Relaxed structures: P21/c Pt5Se4(001) on I4/mcm CuAl2(101)

3 cells of Pt5Se4(001) on 4 of CuAl2(101), with [010] along [1-1-1]; the film is strained by +5.0% and −4.7% in the plane and −0.4% along its normal. The learned potential PET-MAD placed the film on the substrate, for up to three pairs of terminations. DFT then relaxed up to 6 Å on each side of the interface, with the rest of the substrate held and the rest of the film rigid, and the same atoms of each slab alone.

The interface (56 Al, 28 Cu, 45 Pt and 36 Se atoms), relaxed in r2SCAN+rVV10:
165
Lattice="4.8661 0 0 -0.1485 18.884 0 0 0 40.96" pbc="T T F"
Al 2.138 3.752 6.58
Al 3.317 8.473 6.58
Al 4.497 13.194 6.58
Al 0.81 17.915 6.58
Cu 1.773 1.366 6.775
Cu 2.953 6.087 6.775
Cu 4.132 10.808 6.775
Cu 0.445 15.529 6.775
Al 4.228 1.976 7.151
Al 0.541 6.697 7.151
Al 1.721 11.418 7.151
Al 2.9 16.139 7.151
Al 4.152 4.458 8.34
Al 0.466 9.18 8.34
Al 1.645 13.9 8.34
Al 2.825 18.622 8.34
Cu 0.515 0.364 8.696
Cu 1.694 5.085 8.696
Cu 2.874 9.806 8.696
Cu 4.053 14.527 8.696
Al 1.701 2.562 9.054
Al 2.881 7.283 9.054
Al 4.06 12.004 9.054
Al 0.373 16.725 9.054
Al 4.077 1.953 10.207
Al 0.391 6.674 10.207
Al 1.57 11.395 10.207
Al 2.75 16.116 10.207
Cu 0.468 4.157 10.569
Cu 1.647 8.878 10.569
Cu 2.827 13.599 10.569
Cu 4.006 18.32 10.569
Al 1.725 0.112 10.894
Al 2.905 4.833 10.894
Al 4.084 9.554 10.894
Al 0.397 14.275 10.894
Al 1.695 2.533 12.079
Al 2.874 7.254 12.079
Al 4.054 11.975 12.079
Al 0.367 16.696 12.079
Cu 4.128 3.223 12.419
Cu 0.441 7.944 12.419
Cu 1.621 12.665 12.419
Cu 2.8 17.387 12.419
Al 4.208 0.696 12.759
Al 0.521 5.417 12.759
Al 1.701 10.138 12.759
Al 2.88 14.859 12.759
Al 1.687 0.095 13.903
Al 2.887 4.848 13.941
Al 0.342 14.238 13.907
Al 4.033 9.538 13.967
Cu 2.918 2.314 14.257
Cu 4.145 7.032 14.276
Cu 0.419 11.692 14.293
Cu 1.589 16.434 14.263
Al 0.492 3.003 14.61
Al 2.852 12.324 14.623
Al 4.029 17.128 14.618
Al 1.73 7.741 14.661
Al 4.151 0.699 15.714
Al 0.609 5.419 15.743
Al 2.849 14.8 15.712
Al 1.673 10.104 15.963
Cu 1.704 1.358 16.09
Cu 0.402 15.492 16.132
Cu 3.026 6.072 16.177
Cu 4.095 10.769 16.227
Al 0.4 12.978 16.419
Al 1.591 17.687 16.42
Al 3.026 3.512 16.458
Al 4.241 8.262 16.501
Al 0.46 2.94 17.601
Al 2.786 12.377 17.641
Al 3.913 17.085 17.569
Al 1.737 7.659 17.663
Cu 0.386 0.325 17.861
Cu 3.973 14.586 17.941
Cu 1.835 4.981 18.005
Al 2.882 0.692 18.178
Cu 2.95 9.796 18.169
Al 1.606 14.795 18.21
Al 4.358 5.692 18.284
Al 0.509 10.768 18.417
Pt 1.269 6.65 19.916
Pt 1.329 12.805 19.86
Pt 1.49 0.301 20.127
Se -0.011 2.217 20.178
Se 4.7 8.576 20.202
Se 4.686 14.719 20.244
Se 2.833 4.774 20.354
Se 2.762 10.925 20.436
Se 2.809 17.29 20.439
Pt 2.897 7.677 21.813
Pt 2.861 13.931 21.828
Pt 3.062 1.432 21.884
Pt 1.335 3.518 21.896
Pt 4.553 5.629 21.912
Pt 4.507 11.878 21.88
Pt 1.234 16.087 21.918
Pt 1.224 9.766 21.953
Pt 4.501 18.203 21.976
Se 1.555 0.208 23.418
Se 4.445 2.711 23.436
Se 1.45 6.466 23.381
Se 1.394 12.751 23.382
Se 4.281 15.226 23.424
Se 4.315 8.927 23.452
Pt 2.874 10.853 23.75
Pt 2.936 4.579 23.758
Pt 2.827 17.144 23.767
Pt 0.524 1.433 25.445
Pt 0.475 7.728 25.445
Pt 0.425 14.022 25.445
Se 1.993 3.331 25.742
Se 1.944 9.625 25.742
Se 1.894 15.92 25.742
Se 3.899 5.821 25.83
Se 3.85 12.116 25.83
Se 3.8 18.41 25.83
Pt 2.194 0.411 27.313
Pt 3.79 2.503 27.291
Pt 0.545 4.611 27.345
Pt 2.145 6.705 27.313
Pt 3.74 8.797 27.291
Pt 0.496 10.906 27.345
Pt 2.095 13 27.313
Pt 3.691 15.092 27.291
Pt 0.446 17.201 27.345
Se 0.438 1.294 28.802
Se 0.389 7.589 28.802
Se 0.339 13.884 28.802
Se 2.343 3.785 28.893
Se 2.294 10.08 28.893
Se 2.244 16.375 28.893
Pt 3.808 5.685 29.189
Pt 3.759 11.979 29.189
Pt 3.709 18.274 29.189
Pt 1.398 2.535 30.89
Pt 1.348 8.83 30.89
Pt 1.299 15.124 30.89
Se 2.857 0.616 31.222
Se 4.755 4.404 31.2
Se 2.808 6.911 31.222
Se 4.705 10.699 31.2
Se 2.758 13.206 31.222
Se 4.656 16.994 31.2
Pt 4.679 1.52 32.718
Pt 4.63 7.814 32.718
Pt 4.58 14.109 32.718
Pt 2.993 3.583 32.764
Pt 1.279 5.661 32.766
Pt 2.943 9.878 32.764
Pt 1.23 11.956 32.766
Pt 2.894 16.172 32.764
Pt 1.18 18.25 32.766
Se 1.513 2.352 34.297
Se 1.463 8.647 34.297
Se 1.414 14.942 34.297
Pt 3 0.45 34.418
Se 4.429 4.851 34.42
Pt 2.951 6.745 34.418
Se 4.379 11.146 34.42
Pt 2.901 13.04 34.418
Se 4.33 17.441 34.42

The strained slab of P21/c Pt5Se4(001) alone (45 Pt and 36 Se atoms), relaxed in r2SCAN+rVV10:
81
Lattice="4.8661 0 0 -0.1485 18.884 0 0 0 28" pbc="T T F"
Pt 1.347 0.363 6.873
Se 4.717 2.23 6.905
Pt 1.297 6.658 6.873
Se 4.668 8.525 6.905
Pt 1.248 12.952 6.873
Se 4.619 14.82 6.905
Se 2.784 4.769 7.042
Se 2.735 11.063 7.042
Se 2.685 17.358 7.042
Pt 2.989 1.435 8.558
Pt 1.297 3.525 8.56
Pt 4.491 5.605 8.608
Pt 2.939 7.73 8.558
Pt 1.248 9.82 8.56
Pt 4.442 11.9 8.608
Pt 2.89 14.024 8.558
Pt 1.198 16.115 8.56
Pt 4.392 18.194 8.608
Se 1.475 0.182 10.108
Se 4.389 2.693 10.104
Se 1.426 6.476 10.108
Se 4.34 8.988 10.104
Se 1.377 12.771 10.108
Se 4.29 15.283 10.104
Pt 2.889 4.561 10.438
Pt 2.839 10.856 10.438
Pt 2.79 17.15 10.438
Pt 0.477 1.428 12.128
Pt 0.428 7.723 12.128
Pt 0.378 14.017 12.128
Se 1.946 3.326 12.425
Se 1.897 9.621 12.425
Se 1.847 15.915 12.425
Se 3.852 5.816 12.513
Se 3.802 12.111 12.513
Se 3.753 18.405 12.513
Pt 2.147 0.406 13.997
Pt 3.742 2.498 13.974
Pt 0.498 4.606 14.028
Pt 2.097 6.7 13.997
Pt 3.693 8.793 13.974
Pt 0.449 10.901 14.028
Pt 2.048 12.995 13.997
Pt 3.644 15.087 13.974
Pt 0.399 17.196 14.028
Se 0.391 1.289 15.485
Se 0.341 7.584 15.485
Se 0.292 13.879 15.485
Se 2.296 3.78 15.576
Se 2.246 10.075 15.576
Se 2.197 16.37 15.576
Pt 3.761 5.68 15.873
Pt 3.712 11.974 15.873
Pt 3.662 18.269 15.873
Pt 1.351 2.53 17.573
Pt 1.301 8.825 17.573
Pt 1.252 15.12 17.573
Se 2.81 0.611 17.905
Se 4.708 4.4 17.883
Se 2.76 6.906 17.905
Se 4.658 10.694 17.883
Se 2.711 13.201 17.905
Se 4.609 16.989 17.883
Pt 4.632 1.515 19.401
Pt 2.946 3.578 19.448
Pt 1.232 5.656 19.449
Pt 4.583 7.809 19.401
Pt 2.896 9.873 19.448
Pt 1.182 11.951 19.449
Pt 4.533 14.104 19.401
Pt 2.847 16.168 19.448
Pt 1.133 18.246 19.449
Se 1.466 2.348 20.98
Se 1.416 8.642 20.98
Se 1.366 14.937 20.98
Pt 2.953 0.445 21.102
Se 4.381 4.846 21.103
Pt 2.904 6.74 21.102
Se 4.332 11.141 21.103
Pt 2.854 13.035 21.102
Se 4.282 17.436 21.103
